Relaxed structures: F-43m GaAs(110) on Pm-3m KTaO3(110)

3 cells of GaAs(110) on 3 of KTaO3(110), with [1-1-2] along [1-11]; the film is strained by −0.3% and −0.3% in the plane and +0.3% along its normal. The learned potential PET-MAD placed the film on the substrate, for up to three pairs of terminations. DFT then relaxed up to 6 Å on each side of the interface, with the rest of the substrate held and the rest of the film rigid, and the same atoms of each slab alone.

The interface (36 As, 36 Ga, 21 K, 63 O and 21 Ta atoms), relaxed in r2SCAN+rVV10:
177
Lattice="3.982 5.6315 0 -7.9641 5.6315 0 0 0 57.6" pbc="T T F"
O -1.989 3.974 7.038
O 1.993 3.974 7.038
O -1.989 9.606 7.038
K -3.984 5.551 7.804
K -0.002 5.551 7.804
K -3.984 11.183 7.804
O 0 2.581 8.392
O -3.982 8.213 8.392
O 0 8.213 8.392
Ta -1.999 2.902 8.473
Ta 1.983 2.902 8.473
Ta -1.999 8.534 8.473
O -5.972 6.767 9.588
O -1.99 6.767 9.588
O 1.992 6.767 9.588
O -1.994 4.091 9.875
O 1.988 4.091 9.875
O -1.994 9.723 9.875
K -3.984 2.818 11.215
K -0.002 2.818 11.215
O -3.982 5.622 11.199
O 0 5.622 11.199
Ta -5.974 5.68 11.161
Ta -1.992 5.68 11.161
Ta 1.99 5.68 11.161
K -3.984 8.449 11.215
O -3.982 11.254 11.199
O -1.991 1.408 12.576
O -5.973 4.224 12.576
O -1.991 4.224 12.576
O 1.991 4.224 12.576
O -5.973 7.039 12.576
O -1.991 7.039 12.576
K 0 0 13.984
O -3.982 2.816 13.984
Ta -1.991 2.816 13.984
O 0 2.816 13.984
Ta 1.991 2.816 13.984
K -3.982 5.631 13.984
K 0 5.631 13.984
O -3.982 8.447 13.984
Ta -1.991 8.447 13.984
O -1.991 1.408 15.392
O -5.973 4.224 15.392
O -1.991 4.224 15.392
O 1.991 4.224 15.392
O -5.973 7.039 15.392
O -1.991 7.039 15.392
O 0 0 16.799
K -3.982 2.816 16.799
K 0 2.816 16.799
Ta -5.973 5.631 16.799
O -3.982 5.631 16.799
Ta -1.991 5.631 16.799
O 0 5.631 16.799
Ta 1.991 5.631 16.799
K -3.982 8.447 16.799
O -1.991 1.408 18.207
O -5.973 4.224 18.207
O -1.991 4.224 18.207
O 1.991 4.224 18.207
O -5.973 7.039 18.207
O -1.991 7.039 18.207
K 0 0 19.615
O -3.982 2.816 19.615
Ta -1.991 2.816 19.615
O 0 2.816 19.615
Ta 1.991 2.816 19.615
K -3.982 5.631 19.615
K 0 5.631 19.615
O -3.982 8.447 19.615
Ta -1.991 8.447 19.615
O -1.991 4.16 21.049
O 2.005 4.199 21.045
O -5.984 4.264 20.982
O -1.987 7.05 21.046
O 1.986 6.995 21
O -5.988 7.075 21.059
Ta 1.989 5.63 22.347
K -3.998 2.828 22.433
K -0.029 2.821 22.41
Ta -5.95 5.626 22.428
O -3.992 5.64 22.442
O 0.02 5.586 22.412
O 3.956 5.641 22.442
K -3.938 8.425 22.417
Ta -1.97 5.668 22.54
O -2.028 9.77 23.688
O 1.946 7.052 23.782
O 1.961 4.298 23.919
O -1.917 6.964 23.9
O -2.012 4.263 23.951
O -5.979 6.902 23.978
Ta 1.998 2.879 25.125
O -3.979 8.401 25.123
Ta -2.001 2.65 25.181
O -0.016 2.756 25.193
O -4 2.874 25.27
K 3.911 5.633 25.287
Ta -1.976 8.724 25.318
K -3.853 5.704 25.387
K -0.06 5.605 25.539
O -5.901 4.536 26.336
O 1.795 7.041 26.555
O 2.095 3.528 26.851
As -2.778 7.733 28.002
As -1.46 4.066 28.061
As 0.156 0.329 28.289
Ga -1.808 1.674 28.433
Ga -4.701 9.316 28.361
Ga -3.239 5.486 28.75
Ga -1.5 8.176 30.122
Ga -0.128 4.479 30.153
As 0.523 6.821 30.18
As 1.865 3.07 30.265
As -4.853 4.901 30.379
Ga -6.795 6.369 30.363
Ga -2.174 1.66 32.229
As -1.435 3.997 32.205
As -2.795 7.756 32.2
As -0.175 0.257 32.309
Ga -3.422 5.391 32.301
Ga -4.801 9.173 32.26
As 1.843 3.062 34.251
Ga -0.152 4.468 34.252
As -4.794 4.939 34.251
Ga -6.789 6.345 34.252
As 0.515 6.816 34.251
Ga -1.48 8.222 34.252
As -0.149 0.246 36.255
Ga -2.143 1.652 36.255
As -1.476 4 36.255
Ga -3.471 5.406 36.255
As -2.803 7.755 36.255
Ga -4.798 9.161 36.255
As 1.843 3.062 38.258
Ga -0.152 4.468 38.258
As -4.794 4.939 38.258
Ga -6.789 6.345 38.258
As 0.515 6.816 38.258
Ga -1.48 8.222 38.258
As -0.149 0.246 40.261
Ga -2.143 1.652 40.262
As -1.476 4 40.261
Ga -3.471 5.406 40.262
As -2.803 7.755 40.261
Ga -4.798 9.161 40.262
As 1.843 3.062 42.265
Ga -0.152 4.468 42.265
As -4.794 4.939 42.265
Ga -6.789 6.345 42.265
As 0.515 6.816 42.265
Ga -1.48 8.222 42.265
As -0.149 0.246 44.268
Ga -2.143 1.652 44.269
As -1.476 4 44.268
Ga -3.471 5.406 44.269
As -2.803 7.755 44.268
Ga -4.798 9.161 44.269
As 1.865 3.073 46.286
Ga -0.14 4.476 46.253
As -4.772 4.95 46.286
Ga -6.777 6.353 46.253
As 0.537 6.828 46.286
Ga -1.467 8.23 46.253
As -0.159 0.252 48.255
As -1.486 4.006 48.255
As -2.813 7.76 48.255
Ga -2.161 1.655 48.358
Ga -3.488 5.409 48.358
Ga -4.816 9.163 48.358
Ga 0.229 4.613 49.844
Ga -6.407 6.49 49.844
Ga -1.098 8.367 49.844
As 2.015 3.133 50.517
As -4.622 5.011 50.517
As 0.688 6.888 50.517

The strained slab of F-43m GaAs(110) alone (36 As and 36 Ga atoms), relaxed in r2SCAN+rVV10:
72
Lattice="3.982 5.6315 0 -7.9641 5.6315 0 0 0 35.84" pbc="T T F"
As 0.003 0.316 6.669
As -1.325 4.07 6.669
As -2.652 7.825 6.669
Ga -1.782 1.796 7.344
Ga -3.11 5.551 7.344
Ga -4.437 9.305 7.344
Ga -0.193 4.469 8.824
Ga -6.83 6.346 8.824
Ga -1.521 8.224 8.824
As 1.809 3.067 8.927
As -4.827 4.944 8.927
As 0.482 6.821 8.927
As -0.149 0.267 10.888
Ga -2.155 1.668 10.927
As -1.477 4.021 10.888
Ga -3.482 5.422 10.927
As -2.804 7.775 10.888
Ga -4.809 9.176 10.927
As 1.821 3.076 12.909
Ga -0.174 4.482 12.909
As -4.816 4.954 12.909
Ga -6.811 6.359 12.909
As 0.493 6.831 12.909
Ga -1.501 8.237 12.909
As -0.17 0.261 14.913
Ga -2.165 1.667 14.913
As -1.498 4.015 14.913
Ga -3.493 5.421 14.913
As -2.825 7.769 14.913
Ga -4.82 9.175 14.913
As 1.821 3.076 16.916
Ga -0.174 4.482 16.916
As -4.816 4.954 16.916
Ga -6.811 6.359 16.916
As 0.493 6.831 16.916
Ga -1.501 8.237 16.916
As -0.17 0.261 18.919
Ga -2.165 1.667 18.92
As -1.498 4.015 18.919
Ga -3.493 5.421 18.92
As -2.825 7.769 18.919
Ga -4.82 9.175 18.92
As 1.821 3.076 20.923
Ga -0.174 4.482 20.923
As -4.816 4.954 20.923
Ga -6.811 6.359 20.923
As 0.493 6.831 20.923
Ga -1.501 8.237 20.923
As -0.17 0.261 22.926
Ga -2.165 1.667 22.926
As -1.498 4.015 22.926
Ga -3.493 5.421 22.926
As -2.825 7.769 22.926
Ga -4.82 9.175 22.926
As 1.843 3.088 24.944
Ga -0.162 4.491 24.911
As -4.794 4.965 24.944
Ga -6.798 6.368 24.911
As 0.516 6.842 24.944
Ga -1.489 8.245 24.911
As -0.18 0.266 26.912
As -1.508 4.021 26.912
As -2.835 7.775 26.912
Ga -2.183 1.669 27.016
Ga -3.51 5.424 27.016
Ga -4.837 9.178 27.016
Ga 0.208 4.628 28.502
Ga -6.429 6.505 28.502
Ga -1.12 8.382 28.502
As 1.993 3.148 29.175
As -4.644 5.025 29.175
As 0.666 6.902 29.175
